Relaxed structures from a DFT study of these cases:
- a Si dangling bond (backed by three C) with added F near the interface of SiO2 on the polar faces of 4H-SiC (model 3)
- a Si dangling bond (backed by three C) near the interface of SiO2 on the polar faces of 4H-SiC (model 3)

They can include metastable forms and reference structures, such as a clean host or a free molecule. Learned potentials proposed many of the starting structures, and made any amorphous part.

A periodic cell (C91FH8O62Si119, charge +1), relaxed in r2SCAN:
281
Lattice="11.0972 0 0 -0.4268 11.089 0 -0.2774 0.1456 26.3739" pbc="T T T"
C 8.033 0.795 0.63
C 7.137 3.771 0.64
C 4.125 4.507 0.569
C 3.276 7.49 0.565
C 5.509 9.65 0.629
C 0.041 0.051 0.708
C 5.03 1.534 0.658
C 1.955 2.185 0.705
C 10.135 3.018 0.684
C 1.158 5.226 0.722
C 6.319 6.725 0.713
C 9.307 5.98 0.75
C 0.338 8.175 0.765
C 8.521 8.985 0.764
C 2.409 10.41 0.79
Si 9.781 1.263 1.214
Si 3.706 2.759 1.173
Si 5.853 5.002 1.245
Si 2.869 5.746 1.237
Si 4.176 10.883 1.208
Si 6.741 2.035 1.259
Si 0.728 3.502 1.302
Si 8.857 4.258 1.26
Si -0.099 6.462 1.342
Si 8.037 7.212 1.3
Si 5.014 7.949 1.262
Si 2.031 8.66 1.346
Si 7.186 10.176 1.296
Si 10.233 9.448 1.37
Si 1.624 0.546 1.579
C 9.747 1.27 3.143
C 3.701 2.764 3.103
C 5.862 5.01 3.133
C 4.141 10.879 3.116
C 6.726 2.023 3.187
C 0.745 3.501 3.205
C 8.865 4.257 3.158
C 2.886 5.734 3.159
C -0.094 6.465 3.231
C 8.023 7.218 3.197
C 5.012 7.949 3.17
C 2.037 8.667 3.24
C 7.186 10.141 3.16
C 10.179 9.428 3.255
C 1.616 0.545 3.377
Si 6.28 0.219 3.7
Si 8.503 2.53 3.733
Si 5.387 3.309 3.706
Si 3.344 1.05 3.841
Si 2.453 4.007 3.804
Si 10.571 4.745 3.836
Si 7.58 5.482 3.796
Si 4.583 6.228 3.805
Si 6.729 8.428 3.814
Si 3.738 9.169 3.83
Si 8.882 10.653 3.829
Si 0.318 1.794 3.881
Si 1.612 6.947 3.854
Si 9.729 7.7 3.856
Si 0.768 9.889 3.922
C 6.282 0.22 5.543
C 8.472 2.528 5.637
C 5.412 3.298 5.594
C 3.333 1.05 5.743
Si 6.72 2.017 5.673
C 2.468 3.997 5.724
C 10.57 4.741 5.741
C 7.581 5.481 5.705
C 4.593 6.223 5.714
C 6.727 8.435 5.723
C 3.74 9.181 5.741
C 8.867 10.653 5.735
C 0.314 1.788 5.774
C 1.615 6.952 5.754
C 9.723 7.7 5.755
C 0.762 9.906 5.803
Si 8.858 4.253 6.337
Si 5.876 4.99 6.322
Si 7.156 10.163 6.333
Si 1.612 0.556 6.396
Si 9.703 1.28 6.37
Si 3.752 2.767 6.353
Si 0.757 3.515 6.379
Si 2.893 5.723 6.37
Si -0.093 6.469 6.381
Si 8.012 7.208 6.356
Si 5.018 7.946 6.362
Si 2.042 8.673 6.402
Si 10.145 9.42 6.401
Si 4.177 10.905 6.352
F 6.509 1.688 7.305
C 8.87 4.25 8.234
C 5.866 4.983 8.227
C 8.012 7.213 8.247
C 1.612 0.562 8.297
C 9.702 1.291 8.265
C 3.762 2.771 8.261
C 0.763 3.518 8.275
C 2.89 5.726 8.268
C -0.086 6.482 8.276
C 5.013 7.949 8.259
C 2.041 8.683 8.296
C 10.144 9.43 8.299
C 7.148 10.182 8.255
C 4.185 10.925 8.272
C 6.728 2.044 8.739
Si 10.996 0.064 8.94
Si 2.042 2.292 8.93
Si 10.149 3.01 8.895
Si 7.177 3.841 8.925
Si 4.156 4.494 8.908
Si 1.184 5.245 8.921
Si 9.306 5.992 8.887
Si 6.306 6.726 8.873
Si 3.31 7.445 8.93
Si 8.44 8.927 8.923
Si 5.446 9.672 8.906
Si 2.465 10.407 8.925
Si 8.072 0.745 9.021
Si 0.332 8.204 8.951
Si 4.925 1.53 9.063
C 2.042 2.295 10.845
C 10.143 2.993 10.778
C 7.161 3.765 10.774
C 4.146 4.488 10.807
C 1.174 5.245 10.822
C 9.315 5.981 10.776
C 6.313 6.714 10.757
C 3.297 7.437 10.843
C 8.451 8.906 10.844
C 5.442 9.659 10.798
C 2.455 10.406 10.827
C -0.112 0.07 10.857
C 8.023 0.75 10.857
C 4.955 1.528 10.899
C 0.334 8.213 10.874
Si 6.716 2.016 11.378
Si 0.738 3.522 11.438
Si 8.888 4.252 11.357
Si 5.864 4.996 11.358
Si 5.019 7.921 11.417
Si 1.609 0.563 11.464
Si 9.687 1.294 11.496
Si 3.737 2.795 11.546
Si 2.867 5.708 11.497
Si -0.088 6.482 11.48
Si 8.021 7.159 11.454
Si 2.046 8.697 11.513
Si 10.149 9.44 11.534
Si 7.154 10.118 11.453
Si 4.156 10.872 11.466
C 6.716 1.999 13.177
C 8.907 4.26 13.172
C 5.852 4.995 13.169
C 1.609 0.596 13.346
C 0.71 3.525 13.32
C 5.024 7.884 13.291
C 7.137 10.101 13.317
C 4.184 10.874 13.335
C 9.623 1.306 13.409
C -0.066 6.493 13.398
C 8.027 7.115 13.382
C 3.783 2.797 13.508
C 2.858 5.685 13.455
C 2.078 8.726 13.451
C 10.154 9.466 13.497
Si 6.318 0.324 13.833
Si 0.248 1.803 13.886
Si 8.291 2.664 13.923
Si 10.516 4.767 13.918
Si 7.538 5.277 13.919
Si 4.622 6.147 13.899
Si 6.736 8.345 13.888
Si 3.357 1.031 13.964
Si 5.646 3.315 13.956
Si 9.715 7.689 14.037
Si 3.85 9.154 14.013
Si 8.781 10.66 14.043
Si 2.381 3.93 14.09
Si 1.644 7.002 14.06
Si 0.806 9.999 14.095
C 7.171 3.755 15.162
O 6.434 0.528 15.446
O 0.107 1.873 15.495
O 10.211 4.831 15.542
O 4.823 5.946 15.508
H 9.701 7.655 15.519
O 6.697 8.221 15.51
O 3.412 0.858 15.584
O 4.225 9.123 15.642
O 2.038 3.662 15.721
O 1.763 7.195 15.694
O 1.006 10.255 15.739
O 8.46 10.664 15.674
H 7.18 3.764 16.247
Si 5.549 8.724 16.543
Si 7.111 11.081 16.501
Si 2.386 0.176 16.635
Si 1.013 2.661 16.572
Si 10.497 4.887 17.133
Si 4.688 6.036 17.109
Si 1.848 6.761 17.255
O 6.312 9.923 17.326
O 1.703 1.457 17.385
O 7.91 1.198 17.484
O 0.568 5.884 17.528
O 3.154 5.869 17.526
O -0.013 3.436 17.552
O 5.204 7.514 17.554
O 5.489 4.836 17.805
O 2.714 10.525 17.837
O 9.295 5.499 18.031
O 1.811 7.869 18.428
Si 7.597 1.668 18.977
O 7.03 3.178 19.023
Si 5.71 4.089 19.219
O 10.489 7.652 19.436
Si 9.613 6.269 19.454
Si 2.574 10.523 19.451
O 4.458 3.155 19.638
O 6.531 0.674 19.702
Si 0.89 8.223 19.729
O 8.997 1.622 19.785
O 3.829 9.607 19.931
O 1.145 9.831 19.86
O 8.167 6.665 20.033
O 3.062 0.925 20.091
O 5.957 5.215 20.349
O 10.422 5.161 20.34
O 5.877 7.869 20.521
Si 3.848 2.167 20.78
Si 6.756 6.545 20.797
Si 4.772 8.927 21.052
O 1.341 7.613 21.172
Si 6.281 0.592 21.315
Si 9.052 1.7 21.39
O 5.035 1.542 21.692
O 2.922 3.036 21.771
O 9.393 3.199 21.843
Si 10.354 4.492 21.808
O 5.575 10.152 21.771
O 10.142 0.674 21.984
O 7.613 1.218 21.993
O 2.784 5.69 22.087
O 3.805 8.117 22.053
Si 2.456 7.266 22.291
O 0.686 4.127 22.441
O 7.088 6.37 22.378
Si 2.286 4.246 22.619
O 9.654 5.585 22.751
O 8.732 9.641 23.211
Si 8.264 5.996 23.409
Si 9.503 11.055 23.409
O 2 7.59 23.854
O -0.127 11 24.08
O 2.7 4.193 24.205
O 8.669 7.279 24.287
O 9.04 0.831 24.442
Si 8.063 8.742 24.378
O 7.804 4.903 24.483
O 6.456 8.622 24.49
O 7.131 2.431 24.626
O 5.288 4.156 24.574
O 5.961 11.107 24.629
O 4.084 6.421 24.733
O 3.953 9.12 24.655
Si 3.163 7.74 25.023
Si 7.595 0.996 25.143
Si 3.92 4.838 25.073
Si 5.384 9.676 25.144
Si 6.765 3.884 25.154
Si 0.819 0.381 25.521
O 1.357 1.957 25.666
O 8.569 9.433 25.744
O 1.733 10.528 25.747
H 4.779 1.674 25.932
H 9.905 3.191 25.96
H 0.827 5.368 25.996
H 9.077 6.162 26.036
H 6.062 6.887 25.992
H 0.061 8.328 26.041

A periodic cell (C91FH8O62Si119, net moment 1 μB), relaxed in r2SCAN:
281
Lattice="11.0972 0 0 -0.4268 11.089 0 -0.2774 0.1456 26.3739" pbc="T T T"
C 8.052 0.794 0.649
C 4.141 4.501 0.594
C 3.291 7.489 0.575
C 0.058 0.058 0.728
C 5.047 1.531 0.683
C 1.98 2.188 0.738
C 10.155 3.014 0.701
C 7.153 3.768 0.657
C 1.175 5.225 0.73
C 6.33 6.715 0.733
C 5.526 9.653 0.655
C 9.319 5.972 0.764
C 0.352 8.178 0.773
C 8.529 8.993 0.791
C 2.433 10.414 0.825
Si 3.735 2.757 1.225
Si 9.792 1.268 1.254
Si 6.758 2.031 1.289
Si 0.748 3.501 1.32
Si 8.874 4.243 1.288
Si 5.87 4.988 1.287
Si 2.885 5.744 1.255
Si -0.086 6.46 1.348
Si 8.05 7.215 1.306
Si 5.031 7.949 1.278
Si 7.192 10.191 1.348
Si 4.207 10.89 1.266
Si 2.046 8.662 1.358
Si 10.248 9.452 1.385
Si 1.643 0.549 1.605
C 9.749 1.279 3.183
C 6.749 2.022 3.175
C 3.744 2.765 3.157
C 0.77 3.5 3.215
C 8.885 4.234 3.178
C 5.886 4.987 3.176
C 2.904 5.734 3.17
C -0.079 6.463 3.232
C 8.039 7.233 3.188
C 5.027 7.95 3.172
C 2.056 8.67 3.246
C 7.182 10.169 3.222
C 4.185 10.892 3.183
C 10.194 9.433 3.263
C 1.631 0.547 3.396
Si 6.317 0.302 3.833
Si 8.458 2.513 3.815
Si 5.465 3.256 3.804
Si 2.479 4.003 3.825
Si 10.589 4.737 3.84
Si 7.622 5.487 3.783
Si 4.607 6.228 3.814
Si 6.74 8.437 3.824
Si 3.759 9.172 3.846
Si 3.361 1.05 3.873
Si 0.328 1.796 3.894
Si 1.627 6.948 3.857
Si 9.745 7.704 3.853
Si 0.783 9.889 3.929
Si 8.894 10.657 3.856
C 7.666 5.5 5.649
C 6.31 0.293 5.731
C 8.453 2.514 5.722
C 5.48 3.253 5.694
C 2.476 3.998 5.737
C 10.602 4.739 5.739
C 4.617 6.234 5.702
C 9.741 7.709 5.746
C 6.734 8.431 5.725
C 3.749 9.174 5.747
C 3.336 1.038 5.762
C 0.33 1.786 5.78
C 1.617 6.957 5.752
C 0.771 9.902 5.805
C 8.877 10.649 5.753
Si 6.734 2.025 6.334
Si 8.898 4.246 6.333
Si 5.984 5.017 6.296
Si 8.035 7.215 6.341
Si 1.613 0.547 6.397
Si 9.719 1.284 6.376
Si 3.751 2.756 6.373
Si 0.773 3.51 6.385
Si 2.886 5.731 6.377
Si -0.091 6.469 6.374
Si 5.024 7.934 6.355
Si 2.048 8.67 6.402
Si 10.153 9.42 6.4
Si 7.162 10.149 6.359
Si 4.179 10.891 6.376
F 4.529 4.596 7.519
C 6.409 5.146 8.129
C 6.698 2.022 8.229
C 8.935 4.231 8.226
C 8.047 7.26 8.235
C 1.56 0.509 8.296
C 9.699 1.268 8.258
C 3.618 2.634 8.299
C 0.753 3.494 8.286
C 2.712 5.763 8.316
C -0.143 6.49 8.271
C 4.989 7.912 8.257
C 2.023 8.671 8.298
C 10.141 9.423 8.296
C 7.142 10.138 8.254
C 4.152 10.877 8.265
Si 7.24 3.72 8.844
Si 7.986 0.777 8.861
Si 4.978 1.516 8.893
Si 1.961 2.2 8.943
Si 10.155 2.982 8.876
Si 1.065 5.251 8.936
Si 9.272 5.988 8.874
Si 6.359 6.784 8.878
Si 3.273 7.43 8.943
Si 0.312 8.196 8.944
Si 8.452 8.939 8.916
Si 5.428 9.644 8.883
Si 2.44 10.39 8.918
Si 10.535 11.127 8.931
Si 3.748 4.365 8.959
C 7.983 0.761 10.738
C 7.152 3.737 10.701
C 6.302 6.723 10.749
C 4.979 1.522 10.774
C 10.127 2.98 10.761
C 4.105 4.475 10.768
C 1.131 5.231 10.836
C 9.29 5.978 10.768
C 8.44 8.903 10.837
C 5.424 9.643 10.773
C 2.434 10.399 10.819
C 10.533 11.143 10.849
C 2.007 2.27 10.851
C 3.278 7.43 10.85
C 0.315 8.202 10.873
Si 6.706 2.01 11.295
Si 8.864 4.239 11.318
Si 5.861 4.981 11.268
Si 9.645 1.283 11.436
Si 0.707 3.503 11.436
Si 8.005 7.159 11.444
Si 5.004 7.917 11.403
Si 7.136 10.131 11.393
Si 4.152 10.879 11.402
Si 1.578 0.542 11.46
Si 3.733 2.749 11.484
Si 2.83 5.708 11.491
Si -0.12 6.476 11.481
Si 2.026 8.693 11.505
Si 10.128 9.43 11.527
C 6.696 1.991 13.104
C 8.885 4.252 13.14
C 5.827 4.979 13.094
C 1.582 0.58 13.342
C 0.682 3.512 13.314
C 5.007 7.878 13.276
C 7.118 10.107 13.27
C 4.169 10.877 13.286
C 9.59 1.296 13.366
C 2.841 5.671 13.444
C -0.089 6.486 13.402
C 8.004 7.109 13.372
C 2.058 8.719 13.441
C 3.767 2.777 13.454
C 10.133 9.455 13.495
Si 6.302 0.328 13.783
Si 3.338 1.017 13.93
Si 0.215 1.788 13.863
Si 8.259 2.653 13.871
Si 5.624 3.3 13.886
Si 10.488 4.756 13.904
Si 7.507 5.264 13.872
Si 4.614 6.133 13.861
Si 6.718 8.351 13.855
Si 1.627 6.994 14.048
Si 9.689 7.681 14.036
Si 3.832 9.156 13.977
Si 8.755 10.657 14.011
Si 2.363 3.908 14.056
Si 0.784 9.986 14.089
C 7.129 3.739 15.106
O 6.421 0.547 15.4
O 0.07 1.856 15.476
O 10.185 4.818 15.534
O 4.847 5.924 15.472
H 9.67 7.648 15.519
O 6.682 8.253 15.481
O 3.405 0.847 15.553
O 4.201 9.14 15.61
O 8.433 10.669 15.646
O 2.032 3.628 15.69
O 1.763 7.193 15.683
O 1.001 10.236 15.735
H 7.129 3.745 16.192
Si 0.996 2.639 16.54
Si 5.525 8.741 16.507
Si 7.085 11.097 16.465
Si 2.388 0.163 16.61
Si 10.497 4.877 17.118
Si 4.699 6.031 17.071
Si 1.857 6.744 17.237
O 6.274 9.946 17.296
O 1.69 1.439 17.356
O 7.891 1.2 17.466
O -0.011 3.425 17.532
O 3.164 5.845 17.484
O 0.574 5.871 17.507
O 5.186 7.52 17.511
O 5.508 4.852 17.798
O 2.731 10.53 17.819
O 9.309 5.49 18.038
O 1.839 7.841 18.425
Si 7.601 1.665 18.965
O 7.044 3.18 19.017
Si 5.729 4.101 19.211
O 10.516 7.647 19.427
Si 2.593 10.528 19.433
Si 9.634 6.269 19.454
O 4.474 3.17 19.636
O 6.531 0.68 19.695
Si 0.919 8.215 19.722
O 9.002 1.603 19.776
O 1.167 9.826 19.837
O 3.845 9.613 19.921
O 8.189 6.679 20.028
O 3.078 0.933 20.072
O 5.986 5.222 20.343
O 10.44 5.17 20.352
O 5.894 7.876 20.505
Si 3.857 2.177 20.771
Si 6.778 6.556 20.794
Si 4.789 8.932 21.044
O 1.367 7.62 21.172
Si 6.289 0.599 21.31
Si 9.066 1.689 21.383
O 5.04 1.546 21.685
O 2.926 3.043 21.76
O 9.419 3.189 21.822
Si 10.366 4.493 21.818
O 5.588 10.157 21.762
O 10.151 0.665 21.99
O 7.621 1.227 21.983
O 3.828 8.117 22.044
O 2.799 5.692 22.089
Si 2.478 7.269 22.298
O 7.106 6.394 22.375
O 0.699 4.136 22.451
Si 2.302 4.249 22.629
O 9.649 5.571 22.762
O 8.761 9.644 23.235
Si 8.265 6.006 23.424
Si 9.525 11.063 23.43
O 2.027 7.597 23.857
O -0.102 11.025 24.099
O 2.717 4.189 24.209
O 8.684 7.288 24.296
O 9.053 0.841 24.446
Si 8.077 8.753 24.402
O 7.784 4.918 24.488
O 6.471 8.627 24.502
O 7.162 2.436 24.643
O 5.293 4.133 24.593
O 5.979 11.111 24.645
O 4.093 6.408 24.743
O 3.978 9.114 24.67
Si 3.185 7.735 25.042
Si 3.933 4.825 25.101
Si 7.614 0.998 25.171
Si 6.773 3.88 25.181
Si 5.403 9.682 25.174
Si 0.846 0.396 25.549
O 1.39 1.969 25.689
O 8.561 9.458 25.767
O 1.767 10.549 25.773
H 4.77 1.661 25.958
H 9.923 3.174 25.977
H 0.847 5.363 26.004
H 9.086 6.133 26.05
H 6.064 6.856 26.012
H 0.075 8.335 26.049

A periodic cell (C91FH8O62Si119, net moment 1 μB), relaxed in r2SCAN:
281
Lattice="11.0972 0 0 -0.4268 11.089 0 -0.2774 0.1456 26.3739" pbc="T T T"
C 8.034 0.785 0.639
C 4.124 4.5 0.582
C 3.273 7.491 0.565
C 5.511 9.653 0.645
C 0.038 0.051 0.727
C 5.029 1.527 0.668
C 1.958 2.182 0.718
C 10.122 3.009 0.692
C 7.134 3.764 0.65
C 1.152 5.223 0.714
C 6.314 6.712 0.731
C 9.297 5.967 0.772
C 0.333 8.174 0.773
C 8.511 8.984 0.798
C 2.416 10.413 0.819
Si 3.716 2.754 1.21
Si 2.863 5.743 1.242
Si 9.768 1.262 1.25
Si 6.741 2.024 1.277
Si 0.715 3.498 1.298
Si 8.845 4.242 1.298
Si 5.851 4.985 1.282
Si -0.107 6.456 1.349
Si 8.028 7.205 1.323
Si 5.015 7.95 1.269
Si 7.174 10.186 1.346
Si 4.191 10.888 1.261
Si 2.028 8.659 1.358
Si 10.228 9.446 1.391
Si 1.621 0.547 1.601
C 3.721 2.759 3.135
C 2.882 5.733 3.15
C 9.729 1.272 3.178
C 6.737 2.011 3.156
C 0.731 3.493 3.18
C 8.853 4.233 3.193
C 5.861 4.981 3.167
C -0.098 6.458 3.232
C 8.017 7.217 3.209
C 5.013 7.955 3.155
C 2.04 8.668 3.243
C 7.168 10.162 3.219
C 4.171 10.89 3.177
C 10.178 9.425 3.268
C 1.613 0.543 3.39
Si 6.302 0.298 3.83
Si 8.438 2.506 3.818
Si 5.448 3.245 3.785
Si 2.438 3.997 3.792
Si 10.561 4.734 3.841
Si 7.575 5.475 3.823
Si 4.587 6.235 3.797
Si 6.722 8.433 3.831
Si 3.745 9.172 3.844
Si 3.344 1.05 3.872
Si 0.307 1.794 3.887
Si 1.609 6.945 3.859
Si 9.724 7.695 3.867
Si 0.768 9.887 3.934
Si 8.878 10.652 3.859
C 5.495 3.203 5.649
C 6.309 0.281 5.728
C 8.449 2.504 5.721
C 2.39 3.979 5.657
C 10.565 4.738 5.739
C 7.591 5.478 5.717
C 4.604 6.286 5.656
C 1.603 6.959 5.748
C 6.732 8.431 5.729
C 3.741 9.18 5.743
C 3.328 1.033 5.756
C 0.316 1.777 5.771
C 9.721 7.695 5.759
C 0.761 9.9 5.808
C 8.872 10.643 5.754
Si 6.738 2.006 6.336
Si 5.875 4.982 6.346
Si 1.615 0.549 6.401
Si 9.719 1.276 6.379
Si 3.743 2.766 6.367
Si 0.748 3.505 6.369
Si 8.865 4.239 6.351
Si 2.889 5.718 6.366
Si -0.092 6.461 6.383
Si 8.012 7.196 6.363
Si 5.023 7.944 6.356
Si 2.046 8.666 6.404
Si 10.149 9.41 6.408
Si 7.165 10.141 6.366
Si 4.175 10.892 6.378
F 4.167 4.487 7.01
C 6.723 2.016 8.231
C 8.889 4.241 8.238
C 1.595 0.544 8.298
C 9.718 1.276 8.258
C 3.715 2.686 8.312
C 0.77 3.51 8.273
C 5.955 5.008 8.297
C 2.826 5.778 8.323
C -0.101 6.476 8.278
C 8.023 7.213 8.251
C 5.014 7.924 8.26
C 2.033 8.685 8.298
C 10.146 9.418 8.301
C 7.16 10.137 8.257
C 4.17 10.874 8.265
Si 10.99 0.049 8.934
Si 8.01 0.779 8.867
Si 5.007 1.509 8.895
Si 2.038 2.259 8.943
Si 10.161 2.998 8.879
Si 7.182 3.748 8.858
Si 4.158 4.48 8.904
Si 1.169 5.244 8.934
Si 9.299 5.977 8.885
Si 6.332 6.715 8.892
Si 3.3 7.448 8.944
Si 0.333 8.192 8.948
Si 8.451 8.914 8.924
Si 5.449 9.642 8.888
Si 2.459 10.402 8.921
C 8.005 0.764 10.742
C 7.169 3.743 10.722
C -0.113 0.06 10.849
C 5.003 1.525 10.779
C 10.15 2.988 10.762
C 4.145 4.486 10.808
C 1.167 5.236 10.835
C 9.315 5.98 10.776
C 6.321 6.721 10.772
C 8.458 8.902 10.842
C 5.445 9.646 10.778
C 2.455 10.406 10.82
C 2.037 2.283 10.851
C 3.302 7.439 10.855
C 0.338 8.207 10.874
Si 6.726 2.016 11.306
Si 8.881 4.243 11.328
Si 5.875 4.984 11.323
Si 9.667 1.29 11.438
Si 0.736 3.513 11.435
Si 5.024 7.921 11.414
Si 7.155 10.135 11.399
Si 4.172 10.887 11.408
Si 1.604 0.557 11.458
Si 3.76 2.777 11.484
Si 2.87 5.701 11.491
Si -0.09 6.477 11.48
Si 8.024 7.159 11.455
Si 2.05 8.698 11.51
Si 10.149 9.435 11.527
C 6.721 1.996 13.117
C 5.861 4.988 13.143
C 8.91 4.255 13.15
C 1.606 0.587 13.341
C 0.709 3.518 13.315
C 5.03 7.884 13.288
C 7.141 10.11 13.275
C 4.191 10.88 13.292
C 9.615 1.299 13.365
C -0.063 6.49 13.4
C 8.031 7.112 13.384
C 2.08 8.724 13.448
C 3.794 2.78 13.47
C 2.865 5.678 13.456
C 10.155 9.461 13.493
Si 6.323 0.331 13.79
Si 3.361 1.024 13.936
Si 0.24 1.795 13.862
Si 8.287 2.656 13.881
Si 5.65 3.301 13.911
Si 10.516 4.762 13.905
Si 7.54 5.267 13.902
Si 4.634 6.14 13.881
Si 6.741 8.354 13.866
Si 9.717 7.686 14.037
Si 3.854 9.162 13.986
Si 8.778 10.662 14.013
Si 2.389 3.915 14.064
Si 1.65 6.997 14.054
Si 0.806 9.993 14.088
C 7.169 3.731 15.131
O 6.439 0.545 15.407
O 0.09 1.861 15.475
O 10.214 4.83 15.535
O 4.856 5.944 15.494
H 9.706 7.657 15.521
O 6.705 8.258 15.492
O 3.421 0.844 15.559
O 4.223 9.144 15.621
O 8.456 10.678 15.649
O 2.048 3.636 15.699
O 1.767 7.195 15.692
O 1.01 10.242 15.735
H 7.175 3.726 16.216
Si 1.011 2.644 16.543
Si 5.547 8.747 16.517
Si 7.107 11.1 16.469
Si 2.398 0.166 16.612
Si 10.513 4.879 17.121
Si 4.711 6.046 17.09
Si 1.864 6.75 17.245
O 6.3 9.951 17.304
O 1.703 1.443 17.359
O 7.908 1.206 17.47
O -0.004 3.423 17.534
O 0.592 5.864 17.528
O 3.177 5.866 17.507
O 5.209 7.533 17.53
O 5.518 4.861 17.809
O 2.731 10.527 17.822
O 9.317 5.493 18.03
O 1.832 7.854 18.426
Si 7.607 1.667 18.967
O 7.048 3.181 19.023
Si 5.731 4.099 19.216
Si 9.63 6.268 19.45
O 10.508 7.649 19.429
Si 2.589 10.527 19.435
O 4.476 3.165 19.631
O 6.536 0.679 19.694
Si 0.911 8.22 19.722
O 9.006 1.606 19.781
O 1.161 9.83 19.844
O 3.841 9.612 19.924
O 8.182 6.671 20.022
O 3.075 0.932 20.073
O 5.981 5.214 20.357
O 10.431 5.167 20.35
O 5.888 7.87 20.512
Si 3.858 2.175 20.767
Si 6.775 6.551 20.796
Si 4.785 8.929 21.045
O 1.357 7.62 21.17
Si 6.288 0.596 21.307
Si 9.063 1.688 21.388
O 5.039 1.544 21.682
O 2.928 3.044 21.755
O 9.416 3.187 21.833
Si 10.363 4.491 21.816
O 5.587 10.155 21.76
O 10.143 0.657 21.992
O 7.618 1.225 21.986
O 3.819 8.119 22.046
O 2.795 5.693 22.085
Si 2.47 7.27 22.293
O 0.698 4.132 22.444
O 7.109 6.39 22.376
Si 2.3 4.248 22.621
O 9.655 5.573 22.764
O 8.741 9.634 23.238
Si 8.267 5.999 23.424
Si 9.508 11.05 23.428
O 2.012 7.596 23.851
O -0.12 11 24.099
O 2.712 4.187 24.202
O 8.675 7.278 24.305
O 9.042 0.834 24.445
Si 8.061 8.74 24.406
O 7.791 4.902 24.482
O 6.454 8.616 24.502
O 7.142 2.428 24.639
O 5.289 4.145 24.582
O 5.97 11.102 24.631
O 4.081 6.412 24.738
O 3.962 9.117 24.663
Si 3.17 7.737 25.034
Si 3.925 4.829 25.091
Si 7.599 0.991 25.162
Si 6.765 3.878 25.174
Si 5.389 9.678 25.165
Si 0.823 0.382 25.545
O 1.37 1.956 25.678
O 8.543 9.441 25.773
O 1.753 10.546 25.772
H 4.755 1.651 25.943
H 9.863 3.172 25.967
H 0.82 5.372 25.988
H 6.062 6.855 26.01
H 0.055 8.331 26.049
H 9.056 6.128 26.058
